Relaxed structures: amorphous Sc0.6Al0.4O0.91N0.39 on GaN

The learned potential PET-MAD made the insulator by melting and quenching. DFT then relaxed each cell, the stacks only partly.

A periodic stack with two interfaces, and hydrogen caps where the channel is cut (Al21Ga120H18N143O54Sc32), relaxed in r2SCAN:
388
Lattice="9.5674 5.5237 0 -9.5674 5.5237 0 0 0 45.8345" pbc="T T T"
Ga 4.723 2.746 -0.003
Ga -3.247 5.495 0.026
Ga 4.745 8.253 0.048
Ga 1.539 2.743 0.081
Ga -6.452 5.492 0.06
Ga -0.045 5.521 0.101
Ga 6.363 5.517 0.102
N -4.843 4.578 0.636
N 4.736 4.588 0.614
N 7.963 4.598 0.637
N -3.247 7.35 0.626
N 3.14 7.337 0.611
N -0.066 7.392 0.579
N 1.516 10.099 0.592
N -0.054 1.812 0.685
N -3.215 1.856 0.654
N -1.649 4.601 0.661
N 1.553 4.608 0.683
N -6.401 7.336 0.659
Ga -3.185 1.85 2.601
Ga -0.012 1.83 2.591
Ga -4.791 4.601 2.602
Ga -1.601 4.595 2.603
Ga 1.597 4.605 2.609
Ga 4.771 4.602 2.58
Ga -6.378 7.363 2.606
Ga -3.195 7.366 2.586
Ga -0.006 7.377 2.57
Ga 3.178 7.357 2.57
Ga -1.581 10.129 2.582
Ga 1.571 10.123 2.559
N 0 0 3.237
N -4.784 2.762 3.237
N -1.595 2.762 3.237
N 1.595 2.762 3.237
N 4.784 2.762 3.237
N -6.378 5.524 3.237
N -3.189 5.524 3.237
N 0 5.524 3.237
N 3.189 5.524 3.237
N 6.378 5.524 3.237
N -1.595 8.286 3.237
N 1.595 8.286 3.237
Ga 0 0 5.194
Ga -4.784 2.762 5.194
Ga -1.595 2.762 5.194
Ga 1.595 2.762 5.194
Ga 4.784 2.762 5.194
Ga -6.378 5.524 5.194
Ga -3.189 5.524 5.194
Ga 0 5.524 5.194
Ga 3.189 5.524 5.194
Ga 6.378 5.524 5.194
Ga -1.595 8.286 5.194
Ga 1.595 8.286 5.194
N -3.189 1.841 5.835
N 0 1.841 5.835
N 3.189 1.841 5.835
N -7.973 4.603 5.835
N -4.784 4.603 5.835
N -1.595 4.603 5.835
N 1.595 4.603 5.835
N 4.784 4.603 5.835
N 7.973 4.603 5.835
N -3.189 7.365 5.835
N 0 7.365 5.835
N 3.189 7.365 5.835
Ga -3.189 1.841 7.792
Ga 0 1.841 7.792
Ga 3.189 1.841 7.792
Ga -7.973 4.603 7.792
Ga -4.784 4.603 7.792
Ga -1.595 4.603 7.792
Ga 1.595 4.603 7.792
Ga 4.784 4.603 7.792
Ga 7.973 4.603 7.792
Ga -3.189 7.365 7.792
Ga 0 7.365 7.792
Ga 3.189 7.365 7.792
N 0 0 8.432
N -4.784 2.762 8.432
N -1.595 2.762 8.432
N 1.595 2.762 8.432
N 4.784 2.762 8.432
N -6.378 5.524 8.432
N -3.189 5.524 8.432
N 0 5.524 8.432
N 3.189 5.524 8.432
N 6.378 5.524 8.432
N -1.595 8.286 8.432
N 1.595 8.286 8.432
Ga 0 0 10.389
Ga -4.784 2.762 10.389
Ga -1.595 2.762 10.389
Ga 1.595 2.762 10.389
Ga 4.784 2.762 10.389
Ga -6.378 5.524 10.389
Ga -3.189 5.524 10.389
Ga 0 5.524 10.389
Ga 3.189 5.524 10.389
Ga 6.378 5.524 10.389
Ga -1.595 8.286 10.389
Ga 1.595 8.286 10.389
N -3.189 1.841 11.029
N 0 1.841 11.029
N 3.189 1.841 11.029
N -7.973 4.603 11.029
N -4.784 4.603 11.029
N -1.595 4.603 11.029
N 1.595 4.603 11.029
N 4.784 4.603 11.029
N 7.973 4.603 11.029
N -3.189 7.365 11.029
N 0 7.365 11.029
N 3.189 7.365 11.029
H -3.189 1.841 12.049
H 0 1.841 12.049
H 3.189 1.841 12.049
H -7.973 4.603 12.049
H -1.595 4.603 12.049
H 4.784 4.603 12.049
H -3.189 7.365 12.049
H 0 7.365 12.049
H 3.189 7.365 12.049
H -3.189 1.841 16.009
H 0 1.841 16.009
H 3.189 1.841 16.009
H -7.973 4.603 16.009
H -1.595 4.603 16.009
H 4.784 4.603 16.009
H -3.189 7.365 16.009
H 0 7.365 16.009
H 3.189 7.365 16.009
N -3.189 1.841 17.029
N 0 1.841 17.029
N 3.189 1.841 17.029
N -7.973 4.603 17.029
N -4.784 4.603 17.029
N -1.595 4.603 17.029
N 1.595 4.603 17.029
N 4.784 4.603 17.029
N 7.973 4.603 17.029
N -3.189 7.365 17.029
N 0 7.365 17.029
N 3.189 7.365 17.029
Ga 0 0 17.669
Ga -4.784 2.762 17.669
Ga -1.595 2.762 17.669
Ga 1.595 2.762 17.669
Ga 4.784 2.762 17.669
Ga -6.378 5.524 17.669
Ga -3.189 5.524 17.669
Ga 0 5.524 17.669
Ga 3.189 5.524 17.669
Ga 6.378 5.524 17.669
Ga -1.595 8.286 17.669
Ga 1.595 8.286 17.669
N 0 0 19.626
N -4.784 2.762 19.626
N -1.595 2.762 19.626
N 1.595 2.762 19.626
N 4.784 2.762 19.626
N -6.378 5.524 19.626
N -3.189 5.524 19.626
N 0 5.524 19.626
N 3.189 5.524 19.626
N 6.378 5.524 19.626
N -1.595 8.286 19.626
N 1.595 8.286 19.626
Ga -3.189 1.841 20.266
Ga 0 1.841 20.266
Ga 3.189 1.841 20.266
Ga -7.973 4.603 20.266
Ga -4.784 4.603 20.266
Ga -1.595 4.603 20.266
Ga 1.595 4.603 20.266
Ga 4.784 4.603 20.266
Ga 7.973 4.603 20.266
Ga -3.189 7.365 20.266
Ga 0 7.365 20.266
Ga 3.189 7.365 20.266
N -3.189 1.841 22.223
N 0 1.841 22.223
N 3.189 1.841 22.223
N -7.973 4.603 22.223
N -4.784 4.603 22.223
N -1.595 4.603 22.223
N 1.595 4.603 22.223
N 4.784 4.603 22.223
N 7.973 4.603 22.223
N -3.189 7.365 22.223
N 0 7.365 22.223
N 3.189 7.365 22.223
Ga 0 0 22.863
Ga -4.784 2.762 22.863
Ga -1.595 2.762 22.863
Ga 1.595 2.762 22.863
Ga 4.784 2.762 22.863
Ga -6.378 5.524 22.863
Ga -3.189 5.524 22.863
Ga 0 5.524 22.863
Ga 3.189 5.524 22.863
Ga 6.378 5.524 22.863
Ga -1.595 8.286 22.863
Ga 1.595 8.286 22.863
N 0 0 24.82
N -4.784 2.762 24.82
N -1.595 2.762 24.82
N 1.595 2.762 24.82
N 4.784 2.762 24.82
N -6.378 5.524 24.82
N -3.189 5.524 24.82
N 0 5.524 24.82
N 3.189 5.524 24.82
N 6.378 5.524 24.82
N -1.595 8.286 24.82
N 1.595 8.286 24.82
Ga -1.59 4.6 25.42
Ga 0.003 1.836 25.459
Ga -7.969 4.608 25.474
Ga -4.782 4.587 25.492
Ga 1.612 4.607 25.469
Ga 4.793 4.625 25.466
Ga 7.975 4.605 25.519
Ga -6.371 7.358 25.46
Ga -3.179 7.364 25.455
Ga -0.001 7.378 25.469
Ga 3.206 7.371 25.483
Ga 6.37 7.368 25.477
N -1.546 4.601 27.342
N 0.035 1.834 27.406
N -3.156 1.867 27.412
N -7.933 4.618 27.429
N 1.659 4.619 27.423
N 4.857 4.669 27.404
N -6.325 7.355 27.423
N -3.157 7.356 27.402
N 0.014 7.403 27.435
N 3.25 7.405 27.415
N -4.745 4.574 27.451
N -1.554 10.127 27.521
Ga 4.84 2.823 27.935
Ga 0.029 5.537 27.946
Ga -1.557 2.772 27.963
Ga 1.632 2.755 28.007
Ga -3.137 5.495 27.981
Ga 1.65 8.29 28.002
Ga -9.507 5.537 28.136
Ga -6.323 5.5 28.069
Ga 3.267 5.587 28.12
Ga 6.444 5.596 28.136
Ga -1.605 8.272 28.149
Ga -4.72 2.74 28.257
O -1.561 2.823 29.843
O 4.894 3.005 29.781
O -2.888 5.368 29.814
O -0.051 5.479 29.796
O 1.708 2.713 29.856
O 1.709 8.293 29.887
O -6.255 5.499 29.968
O -9.24 5.661 29.958
N 3.313 5.732 29.998
O 6.447 5.863 30.003
O -1.738 7.973 29.998
N 4.915 8.179 30.165
Sc 1.604 4.65 30.748
Sc -5.996 7.42 30.738
Al -1.4 4.503 30.791
Al -2.915 2.039 30.884
Sc 4.934 4.812 30.851
Al -2.841 6.841 30.852
Al 3.168 7.501 30.86
Sc -0.003 1.833 31.116
Sc 0.033 7.368 31.101
Sc 1.667 10.05 31.053
Sc -4.702 4.456 31.324
O 0.023 3.777 31.738
N -4.397 6.644 31.776
O -2.77 3.788 31.91
O -1.497 6.093 31.872
O 3.08 3.626 31.95
N 1.723 6.517 32.098
O -1.692 1.436 32.203
O 0.407 9.015 32.16
N 3.236 9.009 32.255
O 1.429 1.284 32.572
O 4.946 5.526 32.738
Al 2.329 2.706 33.239
Sc 2.958 5.467 33.305
Sc -2.091 4.968 33.578
Al -4.417 6.601 33.604
Sc 1.622 8.183 33.578
O -4.11 4.842 33.984
O -2.765 7.008 34.126
Sc -1.295 1.678 34.243
N -6.013 7.261 34.185
O 1.912 4.002 34.38
Sc -5.102 3.137 34.463
O -0.833 3.658 34.594
Sc -7.497 5.904 34.572
O -0.302 8.217 34.647
O 7.642 4.928 34.73
Sc 5.651 5.598 34.663
N 3.284 6.844 34.713
Al -2.235 8.538 34.802
O -6.918 4.078 34.916
O -3.185 1.991 34.985
O 5.545 3.631 35.242
N 0.326 0.98 35.636
Al 0.567 4.188 35.647
Sc 3.589 2.779 35.971
Sc -0.477 10.203 36.198
Al -0.198 7.442 36.273
N -0.131 5.655 36.561
O -6.755 6.299 36.627
O -1.792 8.379 36.592
Sc 3.344 6.728 36.724
O 4.397 8.504 36.678
O 5.176 5.813 36.765
N 1.702 3.427 37.004
N 1.086 8.642 36.972
Sc -6.719 4.268 37.073
Al 1.282 1.582 37.226
Sc 6.266 4.079 37.321
Sc -3.396 2.196 37.358
O 4.665 2.924 37.571
O -2.245 3.664 37.802
O 8.011 5.319 37.855
Al -1.101 4.992 38.014
Al 1.865 4.623 38.501
N 2.333 6.448 38.726
Al 1.35 8.154 38.721
N 1.069 0.875 38.992
O 0.222 4.301 39.238
N 2.89 9.133 39.218
Al 4.534 2.798 39.281
O 5.286 7.06 39.292
Al -0.388 10.765 39.259
N -1.661 6.173 39.361
O 6.129 3.694 39.462
O -5.06 6.567 39.52
O -0.026 8.981 39.521
O 2.934 3.56 39.639
Al 3.607 7.475 39.793
Sc -6.624 5.501 40.117
Sc -1.642 7.991 40.225
Sc -3.441 5.601 40.327
Sc 1.291 2.566 40.355
Sc 6.307 5.651 40.436
Al -0.43 5.213 40.708
O 8.195 5.477 40.682
O -1.944 4.688 41.627
O -0.258 6.832 41.605
O 3.3 7.251 41.627
N 2.461 1.43 41.739
N -4.962 4.606 41.669
N -3.255 7.287 41.722
N 0.917 4.247 41.816
O 5.268 4.543 41.948
O 6.509 7.084 42.032
Sc -3.197 3.547 42.748
Sc 2.845 3.577 42.792
Sc -5.048 6.306 42.805
Sc 1.496 6.379 42.758
Al -3.496 8.77 42.912
Sc 3.242 9.009 42.862
Sc 4.774 6.235 43.025
Sc -1.783 6.455 43.011
Al -1.725 1.002 43.272
Al 1.506 0.972 43.316
Al 0.05 3.71 43.396
N -0.108 0.206 43.739
N 3.054 5.394 43.825
O 4.64 2.693 43.897
N -1.536 2.818 43.88
O 1.69 8.093 43.878
O -2.082 8.28 43.948
O -6.618 5.435 43.987
O -3.364 5.43 43.981
O 4.739 8.222 43.963
N 1.501 2.708 44.061
O -0.117 5.447 44.05
O 6.475 5.592 44.095
Ga 9.505 5.536 45.642
Ga 3.113 5.486 45.727
Ga 1.552 8.267 45.748
Ga -1.6 2.76 45.795
Ga -1.685 8.323 45.797

A periodic stack with two interfaces, and hydrogen caps where the channel is cut (Al21Ga120H18N143O54Sc32), relaxed in r2SCAN:
388
Lattice="9.5674 5.5237 0 -9.5674 5.5237 0 0 0 46.1523" pbc="T T T"
Ga -4.779 2.795 0.037
Ga -3.182 5.513 0.042
Ga -6.369 5.566 0.031
Ga 6.411 5.571 0.001
Ga -1.582 8.281 0.116
N -3.162 1.878 0.646
N 0.006 1.855 0.605
N 3.234 1.874 0.64
N -7.983 4.617 0.6
N -1.575 4.59 0.599
N 1.609 4.595 0.621
N 4.8 4.63 0.63
N -3.19 7.351 0.649
N 3.191 7.364 0.636
N -4.794 4.623 0.672
N 7.968 4.623 0.681
N 0.005 7.337 0.654
Ga -3.179 1.847 2.588
Ga -0.003 1.847 2.566
Ga 3.196 1.851 2.586
Ga -7.977 4.604 2.573
Ga -4.788 4.604 2.611
Ga -1.588 4.595 2.57
Ga 1.6 4.602 2.575
Ga 4.784 4.607 2.579
Ga 7.971 4.614 2.613
Ga -3.198 7.363 2.601
Ga 0.006 7.356 2.602
Ga 3.189 7.361 2.584
N 0 0 3.237
N -4.784 2.762 3.237
N -1.595 2.762 3.237
N 1.595 2.762 3.237
N 4.784 2.762 3.237
N -6.378 5.524 3.237
N -3.189 5.524 3.237
N 0 5.524 3.237
N 3.189 5.524 3.237
N 6.378 5.524 3.237
N -1.595 8.286 3.237
N 1.595 8.286 3.237
Ga 0 0 5.194
Ga -4.784 2.762 5.194
Ga -1.595 2.762 5.194
Ga 1.595 2.762 5.194
Ga 4.784 2.762 5.194
Ga -6.378 5.524 5.194
Ga -3.189 5.524 5.194
Ga 0 5.524 5.194
Ga 3.189 5.524 5.194
Ga 6.378 5.524 5.194
Ga -1.595 8.286 5.194
Ga 1.595 8.286 5.194
N -3.189 1.841 5.835
N 0 1.841 5.835
N 3.189 1.841 5.835
N -7.973 4.603 5.835
N -4.784 4.603 5.835
N -1.595 4.603 5.835
N 1.595 4.603 5.835
N 4.784 4.603 5.835
N 7.973 4.603 5.835
N -3.189 7.365 5.835
N 0 7.365 5.835
N 3.189 7.365 5.835
Ga -3.189 1.841 7.792
Ga 0 1.841 7.792
Ga 3.189 1.841 7.792
Ga -7.973 4.603 7.792
Ga -4.784 4.603 7.792
Ga -1.595 4.603 7.792
Ga 1.595 4.603 7.792
Ga 4.784 4.603 7.792
Ga 7.973 4.603 7.792
Ga -3.189 7.365 7.792
Ga 0 7.365 7.792
Ga 3.189 7.365 7.792
N 0 0 8.432
N -4.784 2.762 8.432
N -1.595 2.762 8.432
N 1.595 2.762 8.432
N 4.784 2.762 8.432
N -6.378 5.524 8.432
N -3.189 5.524 8.432
N 0 5.524 8.432
N 3.189 5.524 8.432
N 6.378 5.524 8.432
N -1.595 8.286 8.432
N 1.595 8.286 8.432
Ga 0 0 10.389
Ga -4.784 2.762 10.389
Ga -1.595 2.762 10.389
Ga 1.595 2.762 10.389
Ga 4.784 2.762 10.389
Ga -6.378 5.524 10.389
Ga -3.189 5.524 10.389
Ga 0 5.524 10.389
Ga 3.189 5.524 10.389
Ga 6.378 5.524 10.389
Ga -1.595 8.286 10.389
Ga 1.595 8.286 10.389
N -3.189 1.841 11.029
N 0 1.841 11.029
N 3.189 1.841 11.029
N -7.973 4.603 11.029
N -4.784 4.603 11.029
N -1.595 4.603 11.029
N 1.595 4.603 11.029
N 4.784 4.603 11.029
N 7.973 4.603 11.029
N -3.189 7.365 11.029
N 0 7.365 11.029
N 3.189 7.365 11.029
H -3.189 1.841 12.049
H 0 1.841 12.049
H 3.189 1.841 12.049
H -7.973 4.603 12.049
H -1.595 4.603 12.049
H 4.784 4.603 12.049
H -3.189 7.365 12.049
H 0 7.365 12.049
H 3.189 7.365 12.049
H -3.189 1.841 16.009
H 0 1.841 16.009
H 3.189 1.841 16.009
H -7.973 4.603 16.009
H -1.595 4.603 16.009
H 4.784 4.603 16.009
H -3.189 7.365 16.009
H 0 7.365 16.009
H 3.189 7.365 16.009
N -3.189 1.841 17.029
N 0 1.841 17.029
N 3.189 1.841 17.029
N -7.973 4.603 17.029
N -4.784 4.603 17.029
N -1.595 4.603 17.029
N 1.595 4.603 17.029
N 4.784 4.603 17.029
N 7.973 4.603 17.029
N -3.189 7.365 17.029
N 0 7.365 17.029
N 3.189 7.365 17.029
Ga 0 0 17.669
Ga -4.784 2.762 17.669
Ga -1.595 2.762 17.669
Ga 1.595 2.762 17.669
Ga 4.784 2.762 17.669
Ga -6.378 5.524 17.669
Ga -3.189 5.524 17.669
Ga 0 5.524 17.669
Ga 3.189 5.524 17.669
Ga 6.378 5.524 17.669
Ga -1.595 8.286 17.669
Ga 1.595 8.286 17.669
N 0 0 19.626
N -4.784 2.762 19.626
N -1.595 2.762 19.626
N 1.595 2.762 19.626
N 4.784 2.762 19.626
N -6.378 5.524 19.626
N -3.189 5.524 19.626
N 0 5.524 19.626
N 3.189 5.524 19.626
N 6.378 5.524 19.626
N -1.595 8.286 19.626
N 1.595 8.286 19.626
Ga -3.189 1.841 20.266
Ga 0 1.841 20.266
Ga 3.189 1.841 20.266
Ga -7.973 4.603 20.266
Ga -4.784 4.603 20.266
Ga -1.595 4.603 20.266
Ga 1.595 4.603 20.266
Ga 4.784 4.603 20.266
Ga 7.973 4.603 20.266
Ga -3.189 7.365 20.266
Ga 0 7.365 20.266
Ga 3.189 7.365 20.266
N -3.189 1.841 22.223
N 0 1.841 22.223
N 3.189 1.841 22.223
N -7.973 4.603 22.223
N -4.784 4.603 22.223
N -1.595 4.603 22.223
N 1.595 4.603 22.223
N 4.784 4.603 22.223
N 7.973 4.603 22.223
N -3.189 7.365 22.223
N 0 7.365 22.223
N 3.189 7.365 22.223
Ga 0 0 22.863
Ga -4.784 2.762 22.863
Ga -1.595 2.762 22.863
Ga 1.595 2.762 22.863
Ga 4.784 2.762 22.863
Ga -6.378 5.524 22.863
Ga -3.189 5.524 22.863
Ga 0 5.524 22.863
Ga 3.189 5.524 22.863
Ga 6.378 5.524 22.863
Ga -1.595 8.286 22.863
Ga 1.595 8.286 22.863
N 0 0 24.82
N -4.784 2.762 24.82
N -1.595 2.762 24.82
N 1.595 2.762 24.82
N 4.784 2.762 24.82
N -6.378 5.524 24.82
N -3.189 5.524 24.82
N 0 5.524 24.82
N 3.189 5.524 24.82
N 6.378 5.524 24.82
N -1.595 8.286 24.82
N 1.595 8.286 24.82
Ga 1.59 4.598 25.445
Ga 3.199 7.365 25.438
Ga -3.191 1.845 25.475
Ga -0.005 1.833 25.473
Ga 3.192 1.848 25.456
Ga -7.982 4.612 25.474
Ga -4.778 4.6 25.462
Ga -1.597 4.599 25.497
Ga 4.786 4.595 25.455
Ga 7.972 4.605 25.499
Ga -3.191 7.373 25.496
Ga -0.01 7.364 25.475
N -0.029 1.813 27.41
N 3.182 1.84 27.385
N -3.198 1.862 27.419
N -4.762 4.605 27.404
N 1.574 4.587 27.377
N 4.758 4.577 27.385
N 3.208 7.355 27.368
N 1.584 10.13 27.442
N -1.601 4.595 27.512
N 7.948 4.601 27.454
N -3.185 7.383 27.467
N -0.018 7.352 27.458
Ga 3.178 5.512 27.939
Ga 1.562 2.728 28.047
Ga -6.353 5.538 27.974
Ga 1.611 8.268 27.962
Ga -1.592 2.718 28.078
Ga -4.788 2.767 28.107
Ga 4.752 2.756 28.133
Ga 0.026 5.498 28.075
Ga 6.313 5.532 28.069
Ga -3.212 5.551 28.096
Ga -1.591 8.307 28.133
Ga 9.536 5.514 28.187
O 3.033 5.432 29.835
O 1.827 8.128 29.815
N 1.564 2.746 29.922
O -6.242 5.45 29.863
N 6.156 5.656 29.936
O -1.573 2.624 30.041
N -4.909 2.846 30.012
N 4.62 2.76 30.043
O 0.19 5.506 29.994
O -3.251 5.647 29.997
N 9.434 5.574 30.083
O -1.571 8.305 30.061
Al 3.038 3.701 30.505
Al -6.465 3.74 30.565
Al 7.751 6.32 30.732
Al 1.716 6.507 30.715
Sc 6.27 3.793 30.914
Sc -7.934 6.348 30.892
Al 4.875 6.726 30.892
Al -4.682 6.553 31.04
Sc 0.07 3.566 31.12
Sc -3.245 3.693 31.062
Sc -1.472 6.486 31.2
Sc -0.075 9.395 31.503
O 0.415 7.211 31.841
O 3.217 6.861 31.923
O 7.808 4.997 32.041
O 6.311 7.278 31.994
N 2.032 9.851 31.969
O 2.161 4.283 32.055
O -1.66 4.63 32.098
O -6.158 7.033 32.136
O -3.244 7.357 32.092
O -4.539 4.882 32.215
O 0.462 1.91 32.386
O 5.137 4.559 32.488
Sc 1.77 8.055 33.313
Sc 2.347 2.701 33.352
Sc -6.355 5.212 33.526
Sc 3.455 5.403 33.481
Sc 6.697 5.826 33.628
O 0.099 9.108 33.707
Sc -4.051 8.389 33.761
Sc -3.249 5.074 33.859
Al 0.17 1.526 34.152
O 1.787 6.286 34.527
O -7.656 6.596 34.485
N 3.695 3.567 34.627
O -1.725 6.049 34.626
O -4.693 6.371 34.553
O 0.136 3.266 34.674
O 6.79 3.999 34.706
O 4.894 6.383 34.664
N 3.094 8.983 34.697
N -1.313 0.881 34.922
Sc 0.102 5.235 35.089
O -3.437 3.397 35.175
Sc -0.8 9.733 35.292
Al 4.522 8.034 35.378
Sc -1.609 2.79 35.993
Sc -5.79 7.417 36.016
Sc 1.829 8.307 36.367
Sc 4.404 5.322 36.488
Sc -2.002 6.55 36.581
N -0.464 7.85 36.618
O 0.8 10.112 36.637
N -0.906 4.722 36.839
N 3.723 7.222 36.929
O -3.883 7.414 37.009
O 3.564 3.657 37.33
O -7.171 6.759 37.449
O 5.855 5.162 37.976
O -1.614 2.382 38.105
Al -7.985 5.271 38.123
Al 2.52 2.726 38.414
Sc -0.335 8.866 38.352
Al -0.764 3.976 38.501
Sc -4.021 8.711 38.462
N 1.931 8.823 38.599
Al 3.288 7.454 38.733
O -0.102 10.825 38.98
Sc 6.641 6.727 39.076
N 0.949 3.364 39.225
O -2.145 8.417 39.382
O 3.931 2.469 39.526
O 2.562 6.013 39.483
O 4.974 7.837 39.478
O -1.557 4.89 39.783
O -7.45 5.85 39.886
Sc 0.061 1.427 40.15
Al 1.65 4.774 40.176
O -4.64 5.253 40.203
Al -5.921 6.533 40.477
Sc 1.659 9.348 40.693
O -1.89 1.202 40.788
Al -4.805 3.488 40.784
Al -2.892 5.323 40.769
Al -1.803 8.211 41.111
O -0.015 8.201 41.381
N 3.246 8.512 41.582
O -2.821 6.835 41.674
O -3.379 3.927 41.864
O 1.588 4.652 41.916
O 0.344 1.746 42.13
N -6.144 7.17 42.155
O -2.149 9.582 42.182
O -8.098 4.879 42.463
Sc -1.545 0.958 42.953
Al -7.689 6.548 43.112
Sc 0.165 3.549 43.247
Sc 3.243 3.535 43.184
Sc 1.594 6.379 43.227
Sc -4.464 6.628 43.236
Sc -0.064 9.226 43.308
Sc 3.048 9.267 43.45
Al -3.203 3.671 43.645
Al 6.569 3.854 43.731
Al 4.802 6.512 43.944
N -1.636 2.792 44.049
N 3.276 5.564 44.118
N 1.72 2.639 44.211
N -4.722 2.773 44.243
O 0.214 5.372 44.244
N 6.366 5.639 44.178
N 1.477 8.186 44.222
N -4.528 8.423 44.158
O -3.319 5.301 44.333
O 9.327 5.543 44.266
O -6.31 5.642 44.298
O -1.629 8.496 44.446
Ga -1.576 2.75 46.019
Ga -0.031 0.018 46.136
Ga 1.629 2.747 46.1
Ga 4.824 2.799 46.098
Ga 0.016 5.511 46.12
Ga 3.182 5.514 46.1
Ga 1.58 8.263 46.122
